Relaxed surfaces of Ho6AsP4 (Cmcm)

Miller indices refer to the conventional cell with roughly a = 4.0 Å, b = 13.1 Å, c = 19.9 Å. A slab's termination, or an adsorbate's site, needn't be the most stable one. Unless it was free, the lattice is the bulk crystal's, which may come from another functional.

A (001) slab (4 As, 24 Ho and 16 P atoms), relaxed in RPBE:
44
Lattice="4.0085 0 0 0 13.1617 0 0 0 35.5176" pbc="T T F"
Ho 0 10.77 7.782
As 2.004 8.926 8.226
Ho 2.004 0.52 9.439
Ho 0 7.149 9.419
P 2.004 5.325 10.029
P 0 11.97 10.174
Ho 2.004 10.14 11.045
Ho 0 3.671 11.053
P 2.004 1.801 11.811
P 0 8.36 11.854
Ho 0 0.005 12.718
Ho 2.004 6.565 12.679
P 0 4.767 13.587
P 2.004 11.353 13.591
Ho 2.004 2.958 14.337
Ho 0 9.548 14.336
P 0 1.21 15.284
P 2.004 7.775 15.263
Ho 0 6.011 15.996
Ho 2.004 12.596 15.989
Ho 2.004 8.923 17.749
Ho 0 2.342 17.769
As 2.004 4.436 17.757
As 0 11.017 17.761
Ho 0 6.015 19.529
Ho 2.004 12.592 19.522
P 2.004 7.791 20.233
P 0 1.194 20.254
Ho 2.004 2.967 21.182
Ho 0 9.539 21.181
P 0 4.772 21.927
P 2.004 11.348 21.931
Ho 2.004 6.586 22.799
Ho 0 13.146 22.839
P 2.004 1.779 23.664
P 0 8.381 23.706
Ho 0 3.56 24.473
Ho 2.004 10.252 24.465
P 2.004 5.39 25.344
P 0 11.906 25.489
Ho 2.004 0.568 26.099
Ho 0 7.101 26.079
As 0 2.345 27.292
Ho 2.004 4.189 27.736

A (001) slab with H added as an adsorbate (8 As, 1 H, 48 Ho and 32 P atoms, net moment 2.6 μB), relaxed in RPBE with the first 76 atoms held:
89
Lattice="8.0171 0 0 0 13.1617 0 0 0 35.5176" pbc="T T F"
Ho 0 10.77 6.532
Ho 4.009 10.77 6.532
As 2.004 8.926 6.976
As 6.013 8.926 6.976
Ho 2.004 0.52 8.189
Ho 6.013 0.52 8.189
Ho 0 7.149 8.169
Ho 4.009 7.149 8.169
P 2.004 5.325 8.779
P 6.013 5.325 8.779
P 0 11.97 8.924
P 4.009 11.97 8.924
Ho 0 3.671 9.803
Ho 4.009 3.671 9.803
Ho 2.004 10.14 9.795
Ho 6.013 10.14 9.795
P 2.004 1.801 10.561
P 6.013 1.801 10.561
P 0 8.36 10.604
P 4.009 8.36 10.604
Ho 2.004 6.565 11.429
Ho 6.013 6.565 11.429
Ho 0 0.005 11.468
Ho 4.009 0.005 11.468
P 0 4.767 12.337
P 4.009 4.767 12.337
P 2.004 11.353 12.341
P 6.013 11.353 12.341
Ho 2.004 2.958 13.087
Ho 6.013 2.958 13.087
Ho 0 9.548 13.086
Ho 4.009 9.548 13.086
P 0 1.21 14.034
P 4.009 1.21 14.034
P 2.004 7.775 14.013
P 6.013 7.775 14.013
Ho 0 6.011 14.746
Ho 4.009 6.011 14.746
Ho 2.004 12.596 14.739
Ho 6.013 12.596 14.739
Ho 0 2.342 16.519
Ho 4.009 2.342 16.519
As 2.004 4.436 16.507
As 6.013 4.436 16.507
Ho 2.004 8.923 16.499
Ho 6.013 8.923 16.499
As 0 11.017 16.511
As 4.009 11.017 16.511
Ho 0 6.015 18.279
Ho 4.009 6.015 18.279
Ho 2.004 12.592 18.272
Ho 6.013 12.592 18.272
P 0 1.194 19.004
P 4.009 1.194 19.004
P 2.004 7.791 18.983
P 6.013 7.791 18.983
Ho 2.004 2.967 19.932
Ho 6.013 2.967 19.932
Ho 0 9.539 19.931
Ho 4.009 9.539 19.931
P 0 4.772 20.677
P 4.009 4.772 20.677
P 2.004 11.348 20.681
P 6.013 11.348 20.681
Ho 2.004 6.586 21.549
Ho 6.013 6.586 21.549
Ho 0 13.146 21.589
Ho 4.009 13.146 21.589
P 2.004 1.779 22.414
P 6.013 1.779 22.414
P 0 8.381 22.456
P 4.009 8.381 22.456
Ho 0 3.56 23.223
Ho 4.009 3.56 23.223
Ho 2.004 10.252 23.215
Ho 6.013 10.252 23.215
P 2.004 5.442 24.139
P 6.013 5.375 24.092
P 0.004 11.912 24.233
P 4.005 11.912 24.233
Ho 2.004 0.565 24.846
Ho 6.013 0.562 24.849
Ho 4.115 7.165 24.825
Ho 7.911 7.165 24.825
H 6.013 8.445 25.101
As 0.005 2.331 26.057
As 4.004 2.331 26.057
Ho 2.004 4.192 26.476
Ho 6.013 4.154 26.482

A (001) slab with OH added as an adsorbate (8 As, 1 H, 48 Ho, 1 O and 32 P atoms, net moment 0.8 μB), relaxed in RPBE with the first 76 atoms held:
90
Lattice="8.0171 0 0 0 13.1617 0 0 0 35.5176" pbc="T T F"
Ho 0 10.77 6.532
Ho 4.009 10.77 6.532
As 2.004 8.926 6.976
As 6.013 8.926 6.976
Ho 2.004 0.52 8.189
Ho 6.013 0.52 8.189
Ho 0 7.149 8.169
Ho 4.009 7.149 8.169
P 2.004 5.325 8.779
P 6.013 5.325 8.779
P 0 11.97 8.924
P 4.009 11.97 8.924
Ho 0 3.671 9.803
Ho 4.009 3.671 9.803
Ho 2.004 10.14 9.795
Ho 6.013 10.14 9.795
P 2.004 1.801 10.561
P 6.013 1.801 10.561
P 0 8.36 10.604
P 4.009 8.36 10.604
Ho 2.004 6.565 11.429
Ho 6.013 6.565 11.429
Ho 0 0.005 11.468
Ho 4.009 0.005 11.468
P 0 4.767 12.337
P 4.009 4.767 12.337
P 2.004 11.353 12.341
P 6.013 11.353 12.341
Ho 2.004 2.958 13.087
Ho 6.013 2.958 13.087
Ho 0 9.548 13.086
Ho 4.009 9.548 13.086
P 0 1.21 14.034
P 4.009 1.21 14.034
P 2.004 7.775 14.013
P 6.013 7.775 14.013
Ho 0 6.011 14.746
Ho 4.009 6.011 14.746
Ho 2.004 12.596 14.739
Ho 6.013 12.596 14.739
Ho 0 2.342 16.519
Ho 4.009 2.342 16.519
As 2.004 4.436 16.507
As 6.013 4.436 16.507
Ho 2.004 8.923 16.499
Ho 6.013 8.923 16.499
As 0 11.017 16.511
As 4.009 11.017 16.511
Ho 0 6.015 18.279
Ho 4.009 6.015 18.279
Ho 2.004 12.592 18.272
Ho 6.013 12.592 18.272
P 0 1.194 19.004
P 4.009 1.194 19.004
P 2.004 7.791 18.983
P 6.013 7.791 18.983
Ho 2.004 2.967 19.932
Ho 6.013 2.967 19.932
Ho 0 9.539 19.931
Ho 4.009 9.539 19.931
P 0 4.772 20.677
P 4.009 4.772 20.677
P 2.004 11.348 20.681
P 6.013 11.348 20.681
Ho 2.004 6.586 21.549
Ho 6.013 6.586 21.549
Ho 0 13.146 21.589
Ho 4.009 13.146 21.589
P 2.004 1.779 22.414
P 6.013 1.779 22.414
P 0 8.381 22.456
P 4.009 8.381 22.456
Ho 0 3.56 23.223
Ho 4.009 3.56 23.223
Ho 2.004 10.252 23.215
Ho 6.013 10.252 23.215
P 2.004 5.443 24.136
P 6.013 5.38 24.098
P 0.002 11.911 24.24
P 4.006 11.911 24.24
Ho 2.004 0.564 24.845
Ho 6.013 0.566 24.846
Ho 4.128 7.205 24.86
Ho 7.898 7.205 24.86
O 6.013 8.536 25.387
As 0.008 2.331 26.057
As 4 2.331 26.057
H 6.013 9.136 26.151
Ho 6.013 4.146 26.481
Ho 2.004 4.203 26.472

A (130) slab (16 As, 96 Ho and 64 P atoms), relaxed in r2SCAN:
176
Lattice="17.6631 0 0 0 19.9125 0 0 0 27.3066" pbc="T T F"
As 7.627 14.934 7.869
As 16.458 14.934 7.869
Ho 1.647 14.934 8.012
Ho 10.478 14.934 8.012
P 2.58 12.441 8.376
P 11.411 12.441 8.376
Ho 5.21 13.237 8.383
Ho 14.041 13.237 8.383
Ho 5.21 16.631 8.383
Ho 14.041 16.631 8.383
P 2.58 17.428 8.376
P 11.411 17.428 8.376
P 6.131 10.805 8.912
P 14.963 10.805 8.912
Ho 8.782 11.623 8.9
Ho 17.613 11.623 8.9
Ho 8.782 18.246 8.9
Ho 17.613 18.246 8.9
P 6.131 19.064 8.912
P 14.963 19.064 8.912
P 0.798 0.858 9.415
P 9.629 0.858 9.415
P 0.798 9.098 9.415
P 9.629 9.098 9.415
Ho 3.469 9.993 9.388
Ho 12.3 9.993 9.388
Ho 3.469 19.875 9.388
Ho 12.3 19.875 9.388
Ho 6.988 1.57 9.872
Ho 15.819 1.57 9.872
P 4.381 2.568 9.939
P 13.213 2.568 9.939
P 4.381 7.388 9.939
P 13.213 7.388 9.939
Ho 6.988 8.386 9.872
Ho 15.819 8.386 9.872
Ho 1.733 3.165 10.399
Ho 10.565 3.165 10.399
Ho 1.733 6.791 10.399
Ho 10.565 6.791 10.399
As 8.158 4.978 10.622
As 16.99 4.978 10.622
Ho 7.935 14.934 10.697
Ho 16.766 14.934 10.697
Ho 5.273 4.978 10.781
Ho 14.104 4.978 10.781
As 5.03 14.934 10.775
As 13.861 14.934 10.775
Ho 2.516 13.224 11.118
Ho 11.348 13.224 11.118
Ho 2.516 16.645 11.118
Ho 11.348 16.645 11.118
P 8.727 12.466 11.443
P 17.558 12.466 11.443
P 8.727 17.402 11.443
P 17.558 17.402 11.443
Ho 6.108 11.582 11.686
Ho 14.939 11.582 11.686
Ho 6.108 18.287 11.686
Ho 14.939 18.287 11.686
P 3.459 10.829 11.95
P 12.291 10.829 11.95
P 3.459 19.04 11.95
P 12.291 19.04 11.95
Ho 0.809 0 12.197
Ho 9.641 0 12.197
Ho 0.809 9.956 12.197
Ho 9.641 9.956 12.197
P 6.982 0.862 12.449
P 15.813 0.862 12.449
P 6.982 9.095 12.449
P 15.813 9.095 12.449
Ho 4.339 1.638 12.681
Ho 13.17 1.638 12.681
Ho 4.339 8.318 12.681
Ho 13.17 8.318 12.681
P 1.719 2.523 12.996
P 10.551 2.523 12.996
P 1.719 7.434 12.996
P 10.551 7.434 12.996
Ho 7.918 3.258 13.217
Ho 16.75 3.258 13.217
Ho 7.918 6.699 13.217
Ho 16.75 6.699 13.217
As 5.437 4.978 13.63
As 14.268 4.978 13.63
Ho 5.196 14.934 13.607
Ho 14.027 14.934 13.607
Ho 2.583 4.978 13.699
Ho 11.414 4.978 13.699
As 2.342 14.934 13.676
As 11.173 14.934 13.676
Ho 8.692 13.214 14.09
Ho 17.523 13.214 14.09
Ho 8.692 16.655 14.09
Ho 17.523 16.655 14.09
P 6.059 12.479 14.311
P 14.891 12.479 14.311
P 6.059 17.39 14.311
P 14.891 17.39 14.311
Ho 3.44 11.594 14.626
Ho 12.271 11.594 14.626
Ho 3.44 18.274 14.626
Ho 12.271 18.274 14.626
P 0.797 10.818 14.857
P 9.628 10.818 14.857
P 0.797 19.051 14.857
P 9.628 19.051 14.857
Ho 6.969 0 15.109
Ho 15.801 0 15.109
Ho 6.969 9.956 15.109
Ho 15.801 9.956 15.109
P 4.319 0.873 15.356
P 13.151 0.873 15.356
P 4.319 9.083 15.356
P 13.151 9.083 15.356
Ho 1.671 1.625 15.621
Ho 10.502 1.625 15.621
Ho 1.671 8.331 15.621
Ho 10.502 8.331 15.621
P 7.883 2.51 15.864
P 16.715 2.51 15.864
P 7.883 7.446 15.864
P 16.715 7.446 15.864
Ho 5.262 3.268 16.189
Ho 14.094 3.268 16.189
Ho 5.262 6.689 16.189
Ho 14.094 6.689 16.189
As 2.748 4.978 16.532
As 11.58 4.978 16.532
Ho 2.506 14.934 16.526
Ho 11.337 14.934 16.526
Ho 8.675 4.978 16.61
Ho 17.507 4.978 16.61
As 8.452 14.934 16.684
As 17.283 14.934 16.684
Ho 6.045 13.121 16.907
Ho 14.877 13.121 16.907
Ho 6.045 16.748 16.907
Ho 14.877 16.748 16.907
Ho 0.791 11.526 17.435
Ho 9.622 11.526 17.435
P 3.397 12.524 17.367
P 12.229 12.524 17.367
P 3.397 17.344 17.367
P 12.229 17.344 17.367
Ho 0.791 18.342 17.435
Ho 9.622 18.342 17.435
Ho 4.31 0.037 17.919
Ho 13.141 0.037 17.919
Ho 4.31 9.919 17.919
Ho 13.141 9.919 17.919
P 6.981 10.814 17.891
P 15.812 10.814 17.891
P 6.981 19.054 17.891
P 15.812 19.054 17.891
P 1.647 0.849 18.395
P 10.479 0.849 18.395
Ho 7.828 1.667 18.406
Ho 16.66 1.667 18.406
Ho 7.828 8.289 18.406
Ho 16.66 8.289 18.406
P 1.647 9.108 18.395
P 10.479 9.108 18.395
P 5.199 2.485 18.93
P 14.03 2.485 18.93
Ho 2.569 3.281 18.924
Ho 11.4 3.281 18.924
Ho 2.569 6.675 18.924
Ho 11.4 6.675 18.924
P 5.199 7.471 18.93
P 14.03 7.471 18.93
Ho 6.132 4.978 19.295
Ho 14.963 4.978 19.295
As 0.152 4.978 19.437
As 8.983 4.978 19.437

A (132) slab (16 As, 96 Ho and 64 P atoms), relaxed in r2SCAN:
176
Lattice="17.6631 0 0 5.3475 20.7576 0 0 0 27.7085" pbc="T T F"
Ho 9.605 18.593 7.968
Ho 18.437 18.593 7.968
P 7.086 19.297 8.156
P 15.918 19.297 8.156
Ho 13.342 20.052 8.832
Ho 22.174 20.052 8.832
P 5.288 -0.002 9.056
P 14.12 -0.002 9.056
P 4.434 13.784 9.409
P 13.265 13.784 9.409
P 2.681 10.245 9.548
P 11.513 10.245 9.548
P 7.999 12.042 9.496
P 16.83 12.042 9.496
P 6.226 8.432 9.582
P 15.058 8.432 9.582
Ho 12.424 16.347 9.635
Ho 21.255 16.347 9.635
Ho 2.628 0.686 9.732
Ho 11.46 0.686 9.732
Ho 5.347 11.117 9.744
Ho 14.178 11.117 9.744
Ho 10.656 12.793 9.685
Ho 19.487 12.793 9.685
Ho 7.049 14.523 9.669
Ho 15.881 14.523 9.669
As 9.562 16.377 9.702
As 18.394 16.377 9.702
As 9.871 6.432 9.764
As 18.702 6.432 9.764
Ho 8.869 9.378 9.819
Ho 17.7 9.378 9.819
Ho 7.212 5.984 9.889
Ho 16.043 5.984 9.889
Ho 3.544 7.751 9.871
Ho 12.375 7.751 9.871
P 8.804 1.6 9.994
P 17.635 1.6 9.994
Ho 7.062 17.886 10.508
Ho 15.894 17.886 10.508
Ho 6.126 2.096 10.581
Ho 14.958 2.096 10.581
P 3.564 3.016 10.985
P 12.395 3.016 10.985
P 13.263 18.505 11.023
P 22.095 18.505 11.023
Ho 0.971 3.672 11.423
Ho 9.803 3.672 11.423
Ho 10.64 19.279 11.549
Ho 19.472 19.279 11.549
P 7.985 19.951 11.993
P 16.817 19.951 11.993
P 10.601 12.988 12.342
P 19.432 12.988 12.342
Ho 4.407 13.751 12.263
Ho 13.239 13.751 12.263
Ho 2.682 10.341 12.441
Ho 11.514 10.341 12.441
P 5.332 11.23 12.434
P 14.164 11.23 12.434
Ho 7.959 12.103 12.387
Ho 16.791 12.103 12.387
As 6.905 15.429 12.416
As 15.736 15.429 12.416
Ho 9.78 15.556 12.426
Ho 18.612 15.556 12.426
Ho 8.813 -0.002 12.451
Ho 17.645 -0.002 12.451
Ho 4.416 5.098 12.509
Ho 13.247 5.098 12.509
P 3.591 7.679 12.544
P 12.423 7.679 12.544
Ho 6.208 8.606 12.494
Ho 15.039 8.606 12.494
P 8.836 9.502 12.489
P 17.667 9.502 12.489
As 7.291 5.342 12.592
As 16.122 5.342 12.592
Ho 9.758 6.985 12.614
Ho 18.59 6.985 12.614
P 6.165 0.756 12.934
P 14.997 0.756 12.934
Ho 3.498 1.407 13.344
Ho 12.33 1.407 13.344
Ho 4.402 17.074 13.355
Ho 13.233 17.074 13.355
P 0.89 2.258 13.838
P 9.721 2.258 13.838
P 10.616 17.672 13.871
P 19.447 17.672 13.871
Ho 7.103 2.856 14.353
Ho 15.935 2.856 14.353
Ho 8.007 18.523 14.365
Ho 16.839 18.523 14.365
P 5.34 19.174 14.775
P 14.172 19.174 14.775
Ho 10.578 12.945 15.094
Ho 19.41 12.945 15.094
As 4.214 14.588 15.117
As 13.046 14.588 15.117
P 11.501 10.428 15.22
P 20.333 10.428 15.22
Ho 5.297 11.324 15.215
Ho 14.129 11.324 15.215
P 7.914 12.25 15.165
P 16.746 12.25 15.165
Ho 7.089 14.832 15.2
Ho 15.921 14.832 15.2
Ho 1.725 4.373 15.283
Ho 10.557 4.373 15.283
As 4.6 4.5 15.293
As 13.432 4.5 15.293
Ho 3.546 7.827 15.322
Ho 12.377 7.827 15.322
P 6.173 8.699 15.275
P 15.004 8.699 15.275
Ho 8.823 9.589 15.268
Ho 17.654 9.589 15.268
Ho 11.524 19.932 15.258
Ho 20.355 19.932 15.258
Ho 7.098 6.179 15.445
Ho 15.93 6.179 15.445
P 9.736 6.942 15.367
P 18.567 6.942 15.367
P 8.868 20.737 15.716
P 17.699 20.737 15.716
Ho 0.865 0.651 16.159
Ho 9.696 0.651 16.159
Ho 10.534 16.258 16.285
Ho 19.366 16.258 16.285
P 7.073 1.425 16.686
P 15.905 1.425 16.686
P 7.941 16.913 16.724
P 16.773 16.913 16.724
Ho 5.379 17.833 17.128
Ho 14.211 17.833 17.128
Ho 4.443 2.043 17.2
Ho 13.275 2.043 17.2
P 11.533 18.33 17.714
P 20.365 18.33 17.714
Ho 7.962 12.178 17.837
Ho 16.793 12.178 17.837
Ho 4.294 13.946 17.819
Ho 13.125 13.946 17.819
Ho 11.468 10.552 17.89
Ho 20.3 10.552 17.89
As 10.466 13.498 17.944
As 19.298 13.498 17.944
As 1.943 3.553 18.007
As 10.775 3.553 18.007
Ho 4.456 5.407 18.039
Ho 13.288 5.407 18.039
Ho 9.681 7.137 18.023
Ho 18.513 7.137 18.023
Ho 6.159 8.813 17.965
Ho 14.99 8.813 17.965
Ho 8.877 19.244 17.976
Ho 17.709 19.244 17.976
Ho 7.913 3.583 18.073
Ho 16.744 3.583 18.073
P 5.279 11.497 18.126
P 14.111 11.497 18.126
P 3.507 7.888 18.212
P 12.338 7.888 18.212
P 8.824 9.685 18.161
P 17.656 9.685 18.161
P 7.072 6.146 18.299
P 15.903 6.146 18.299
P 6.217 19.932 18.652
P 15.048 19.932 18.652
Ho 12.342 20.636 18.876
Ho 21.173 20.636 18.876
P 4.419 0.633 19.552
P 13.251 0.633 19.552
Ho 1.9 1.336 19.741
Ho 10.732 1.336 19.741

A (012) slab (8 As, 48 Ho and 32 P atoms), relaxed in r2SCAN with the first 50 atoms held:
88
Lattice="3.9676 0 0 0 32.8287 0 0 0 33.0416" pbc="T T F"
Ho 1.984 16.118 12.012
Ho 0 30.047 12.296
P 1.984 6.936 12.356
P 0 10.33 12.769
Ho 1.984 20.047 12.829
Ho 0 1.148 13.114
P 1.984 13.724 13.253
As 0 17.751 13.258
P 0 21.87 13.333
Ho 1.984 4.509 13.498
Ho 1.984 23.819 13.663
Ho 0 7.897 14.038
P 0 25.695 14.145
Ho 1.984 11.227 14.542
Ho 1.984 27.641 14.542
P 0 29.587 14.939
Ho 0 14.557 15.046
Ho 1.984 31.463 15.421
Ho 1.984 17.944 15.586
P 0 0.583 15.751
As 0 4.702 15.826
P 1.984 8.73 15.83
Ho 0 21.305 15.97
Ho 1.984 2.406 16.254
P 0 12.124 16.314
P 1.984 15.517 16.727
Ho 0 25.235 16.787
Ho 1.984 6.336 17.072
P 0 18.911 17.211
As 1.984 22.939 17.216
P 1.984 27.058 17.29
Ho 0 9.697 17.456
Ho 0 29.007 17.62
Ho 1.984 13.084 17.995
P 1.984 30.882 18.103
Ho 0 0 18.5
Ho 0 16.414 18.5
P 1.984 1.946 18.897
Ho 1.984 19.744 19.004
Ho 0 3.822 19.379
Ho 0 23.132 19.543
P 1.984 5.771 19.709
As 1.984 9.89 19.784
P 0 13.917 19.788
Ho 1.984 26.493 19.927
Ho 0 7.594 20.212
P 1.984 17.311 20.272
P 0 20.705 20.685
Ho 1.984 30.422 20.745
Ho 0 11.524 21.03
Ho 1.984 7.694 7.734
Ho 0 10.943 8.079
P 1.984 5.238 8.725
Ho 0 14.935 9.062
P 0 8.608 9.317
P 1.984 16.747 9.257
As 1.984 12.555 9.376
Ho 1.984 3.011 10.058
Ho 0 18.571 10.05
P 1.984 20.493 10.142
Ho 0 6.103 10.537
Ho 0 22.432 10.664
P 1.984 24.368 10.917
Ho 1.984 9.416 11.108
Ho 0 26.258 11.473
Ho 0 12.772 11.647
P 1.984 28.215 11.727
P 0 3.566 11.786
As 1.984 32.198 12.37
As 0 28.271 20.672
P 1.984 24.075 21.255
P 0 32.255 21.315
Ho 1.984 14.869 21.394
Ho 1.984 1.383 21.568
Ho 0 18.225 21.934
P 0 3.273 22.124
Ho 1.984 5.209 22.378
Ho 1.984 21.538 22.505
P 0 7.148 22.9
Ho 1.984 9.07 22.991
Ho 0 24.63 22.984
As 0 15.086 23.666
P 1.984 19.033 23.724
P 0 10.894 23.785
Ho 1.984 12.706 23.98
P 0 22.403 24.317
Ho 1.984 16.698 24.962
Ho 0 19.947 25.307

A (012) slab (12 As, 72 Ho and 48 P atoms), relaxed in r2SCAN with the first 50 atoms held:
132
Lattice="3.9676 0 0 0 32.8287 0 0 0 40.9572" pbc="T T F"
Ho 0 21.305 15.97
Ho 1.984 2.406 16.254
P 0 12.124 16.314
P 1.984 15.517 16.727
Ho 0 25.235 16.787
Ho 1.984 6.336 17.072
P 0 18.911 17.211
As 1.984 22.939 17.216
P 1.984 27.058 17.29
Ho 0 9.697 17.456
Ho 0 29.007 17.62
Ho 1.984 13.084 17.995
P 1.984 30.882 18.103
Ho 0 0 18.5
Ho 0 16.414 18.5
P 1.984 1.946 18.897
Ho 1.984 19.744 19.004
Ho 0 3.822 19.379
Ho 0 23.132 19.543
P 1.984 5.771 19.709
As 1.984 9.89 19.784
P 0 13.917 19.788
Ho 1.984 26.493 19.927
Ho 0 7.594 20.212
P 1.984 17.311 20.272
P 0 20.705 20.685
Ho 1.984 30.422 20.745
Ho 0 11.524 21.03
P 1.984 24.099 21.169
As 0 28.126 21.174
P 0 32.246 21.248
Ho 1.984 14.884 21.414
Ho 1.984 1.366 21.578
Ho 0 18.272 21.953
P 0 3.241 22.061
Ho 1.984 5.188 22.457
Ho 1.984 21.602 22.457
P 0 7.134 22.854
Ho 0 24.932 22.962
Ho 1.984 9.009 23.337
Ho 1.984 28.32 23.501
P 0 10.958 23.667
As 0 15.078 23.741
P 1.984 19.105 23.746
Ho 0 31.681 23.885
Ho 1.984 12.782 24.17
P 0 22.499 24.23
P 1.984 25.893 24.643
Ho 0 2.781 24.703
Ho 1.984 16.711 24.988
Ho 1.984 7.716 7.756
Ho 0 10.952 8.113
P 1.984 5.251 8.731
Ho 0 14.913 9.027
P 1.984 16.74 9.19
P 0 8.62 9.346
As 1.984 12.554 9.423
Ho 0 18.559 10.025
Ho 1.984 3.021 10.055
P 1.984 20.469 10.157
Ho 0 6.109 10.547
Ho 0 22.414 10.662
P 1.984 24.354 10.892
Ho 1.984 9.444 11.135
Ho 0 26.245 11.461
Ho 0 12.777 11.681
P 1.984 28.207 11.691
P 0 3.548 11.788
Ho 1.984 16.006 11.9
Ho 0 30.044 12.249
As 1.984 32.173 12.329
P 1.984 6.958 12.356
P 0 10.339 12.821
Ho 1.984 20.03 12.857
Ho 0 1.096 13.101
As 0 17.772 13.146
P 1.984 13.714 13.318
P 0 21.874 13.334
Ho 1.984 4.529 13.487
Ho 1.984 23.811 13.628
Ho 0 7.877 14.045
P 0 25.687 14.142
Ho 1.984 27.65 14.501
Ho 1.984 11.219 14.566
P 0 29.574 14.927
Ho 0 14.547 15.063
Ho 1.984 31.474 15.354
Ho 1.984 17.938 15.565
P 0 0.599 15.765
As 0 4.733 15.781
P 1.984 8.725 15.841
P 0 29.292 25.116
As 1.984 0.455 25.176
P 1.984 4.588 25.192
Ho 0 20.078 25.393
Ho 0 6.543 25.604
Ho 1.984 23.469 25.894
P 1.984 8.442 26.03
Ho 0 26.797 26.391
Ho 0 10.367 26.456
P 1.984 12.33 26.815
Ho 1.984 30.14 26.912
Ho 0 14.205 27.329
Ho 0 0.659 27.47
P 1.984 16.142 27.623
P 0 24.302 27.639
As 1.984 20.245 27.811
Ho 1.984 4.092 27.856
Ho 0 17.986 28.1
P 1.984 27.678 28.136
As 0 5.843 28.628
P 0 31.058 28.601
Ho 1.984 7.973 28.709
Ho 0 22.011 29.058
P 1.984 1.639 29.169
P 0 9.809 29.266
Ho 1.984 25.239 29.276
Ho 1.984 11.771 29.496
Ho 0 28.573 29.823
P 0 13.662 30.065
Ho 1.984 15.602 30.295
Ho 1.984 31.908 30.41
P 0 17.548 30.8
Ho 0 2.167 30.902
Ho 1.984 19.457 30.933
As 0 25.463 31.534
P 1.984 29.397 31.611
P 0 21.276 31.767
Ho 1.984 23.103 31.93
P 0 32.765 32.226
Ho 1.984 27.064 32.845
Ho 0 30.301 33.201

A (001) slab (4 As, 24 Ho and 16 P atoms), relaxed in r2SCAN with the first 20 atoms held:
44
Lattice="3.9676 0 0 0 13.0501 0 0 0 33.5191" pbc="T T F"
Ho 0 0 12.648
Ho 1.984 6.525 12.648
P 1.984 1.788 13.513
P 0 8.313 13.513
Ho 0 3.572 14.267
Ho 1.984 10.097 14.267
P 1.984 5.321 15.187
P 0 11.846 15.187
Ho 1.984 0.551 15.893
Ho 0 7.076 15.893
As 0 2.117 17.626
Ho 1.984 4.171 17.626
As 1.984 8.642 17.626
Ho 0 10.696 17.626
Ho 1.984 0.551 19.36
Ho 0 7.076 19.36
P 1.984 5.321 20.065
P 0 11.846 20.065
Ho 0 3.572 20.985
Ho 1.984 10.097 20.985
Ho 0 2.346 7.751
Ho 1.984 8.871 7.751
As 1.984 4.188 8.195
As 0 10.713 8.195
Ho 0 5.912 9.334
Ho 1.984 12.437 9.334
P 0 1.176 10.11
P 1.984 7.701 10.11
Ho 1.984 2.965 10.983
Ho 0 9.491 10.983
P 0 4.747 11.796
P 1.984 11.272 11.796
P 1.984 1.789 21.753
P 0 8.314 21.753
Ho 0 -0.001 22.607
Ho 1.984 6.524 22.607
P 0 4.722 23.46
P 1.984 11.247 23.46
Ho 1.984 2.925 24.256
Ho 0 9.45 24.256
P 0 1.199 25.259
P 1.984 7.724 25.259
Ho 0 5.991 25.77
Ho 1.984 12.516 25.77
